Relaxed point defects in YBaAuTe3 (Cmcm)

Each is one defect in a periodic cell, named by the atoms that it adds and removes. Nearby atoms may have rearranged, and its site needn't be the most stable one. Unless it was free, the lattice is the bulk crystal's, which may come from another functional.

One interstitial H atom (Au8Ba8HTe24Y8, charge +1), loosely relaxed in r2SCAN+rVV10:
49
Lattice="-6.6824 -7.4643 0 4.455 0 11.4047 -11.1374 7.4643 0" pbc="T T T"
Y -13.421 -0.031 0.004
Te -11.167 -2.117 0.557
Te -2.239 -2.119 0.558
Te -8.932 5.328 0.563
Te -6.676 -1.985 0.692
H -6.644 -0.986 2.23
Te -6.71 -6.349 2.839
Au -15.602 -0.565 2.845
Te -13.342 1.106 2.845
Te -9.01 1.15 2.774
Te -4.372 1.166 2.767
Ba -11.159 3.835 2.836
Ba -6.702 3.793 2.805
Ba -4.428 -3.717 2.874
Ba -8.921 -3.622 2.881
Au -11.109 -0.65 2.906
Au -2.263 -0.635 2.897
Au -6.686 0.145 3.748
Te -2.21 -2.178 5.148
Te -8.926 5.308 5.11
Te -11.206 -2.193 5.156
Te -6.684 -2.187 5.159
Y -13.408 -0.059 5.682
Y -9.042 -0.091 5.745
Y -4.329 -0.059 5.749
Y 0.008 -0.051 5.674
Te -11.157 2.033 6.246
Te -4.475 -5.427 6.276
Te -6.686 1.994 6.26
Te -2.198 2.071 6.267
Ba -2.212 -3.953 8.486
Te -0.016 -1.239 8.533
Ba -8.916 3.586 8.509
Ba -4.458 3.611 8.548
Te -6.691 6.29 8.543
Ba -6.689 -3.855 8.571
Te -4.379 -1.255 8.562
Te -8.884 -1.184 8.57
Au -11.083 0.522 8.562
Au -6.514 0.493 8.559
Au -2.185 0.537 8.55
Au 2.172 0.5 8.599
Te -4.398 -5.344 10.831
Te -2.237 2.046 10.831
Te -11.161 2.089 10.837
Te -6.744 2.083 10.795
Y -4.571 0.021 11.305
Y 0.105 0.03 11.284
Y -6.673 7.419 11.398

One interstitial H atom (Au16Ba16HTe48Y16, charge -1), loosely relaxed in r2SCAN+rVV10:
97
Lattice="8.9099 0 -11.4047 -8.9099 0 -11.4047 0 14.9285 0" pbc="T T T"
Te 0.101 5.428 -22.226
Te -0.013 1.161 -19.958
Te -2.225 8.659 -19.955
Ba 0.037 11.283 -19.983
Au 2.22 14.397 -19.951
Ba 2.219 3.824 -19.917
Au -0.06 6.93 -19.916
Te -2.21 12.844 -17.695
Te 2.239 12.835 -17.677
Te 0.01 5.358 -17.649
Y -4.44 0.016 -17.113
Y 0.017 0.004 -17.109
Y -2.208 7.459 -17.117
Y 2.253 7.452 -17.094
Te -2.204 2.106 -16.555
Te 0.036 9.558 -16.578
Te 2.243 2.088 -16.525
Te -4.445 9.51 -16.524
Te 4.469 9.566 -16.523
Ba -2.18 11.134 -14.368
Au -2.202 0.546 -14.279
Ba -4.438 3.633 -14.258
Te -6.652 6.329 -14.258
Te -2.223 6.335 -14.26
Au 0.06 8.02 -14.297
Au 4.481 8.003 -14.26
Te 4.467 13.742 -14.256
Te -4.446 13.797 -14.273
Te 0.041 13.78 -14.259
Au 2.272 0.547 -14.239
Au 6.661 0.549 -14.242
Ba 0.003 3.645 -14.241
Ba 4.473 3.624 -14.245
Te 2.248 6.298 -14.24
Ba 2.225 11.048 -14.212
Ba 6.708 11.048 -14.21
Au -4.435 8.038 -14.088
Te -4.444 9.97 -12.172
Te -6.676 2.081 -11.987
Te -2.202 2.08 -11.989
Te 2.246 2.107 -11.969
Te 6.698 2.104 -11.968
Te -0.079 9.535 -11.989
Te 4.465 9.529 -11.954
Y -8.898 0.003 -11.407
Y -4.438 0.01 -11.409
Y 0.02 0.006 -11.405
Y 4.469 0.004 -11.408
Y -6.343 7.518 -11.4
Y -2.556 7.519 -11.401
Y 2.15 7.476 -11.395
Y 6.775 7.476 -11.394
Te -4.45 5.093 -10.767
Te -0.09 5.432 -10.822
Te 4.462 5.416 -10.849
H -4.438 7.802 -10.822
Te 2.24 12.833 -10.837
Te 6.692 12.833 -10.837
Te -6.67 12.859 -10.832
Te -2.207 12.86 -10.832
Te 0.028 1.171 -8.555
Te 4.462 1.194 -8.562
Ba 2.217 3.894 -8.602
Ba 6.709 3.89 -8.601
Ba -4.44 11.298 -8.564
Ba -0.011 11.274 -8.581
Au 2.248 14.402 -8.573
Au 6.657 14.398 -8.569
Te -4.442 1.154 -8.545
Ba -2.204 3.835 -8.516
Au -4.463 6.76 -8.496
Au 0.091 6.932 -8.507
Au 4.478 6.93 -8.548
Te -6.645 8.59 -8.535
Te -2.243 8.581 -8.535
Te 2.261 8.652 -8.549
Ba 4.467 11.32 -8.542
Au -2.205 14.394 -8.545
Te 4.461 5.367 -6.283
Te -2.211 12.833 -6.273
Te 2.233 12.846 -6.294
Te -4.444 5.323 -6.187
Te 0.005 5.359 -6.242
Y 0.013 0.005 -5.709
Y -2.231 7.455 -5.686
Y 2.223 7.459 -5.707
Y -4.439 14.922 -5.702
Te -0.012 9.564 -5.172
Te -2.212 2.089 -5.123
Te 2.239 2.106 -5.15
Ba 2.203 11.138 -2.963
Au 2.224 0.546 -2.872
Au -0.009 8.022 -2.895
Te -0.02 13.782 -2.859
Ba 0.029 3.639 -2.837
Te -2.208 6.297 -2.834
Te 0.097 9.538 -0.587
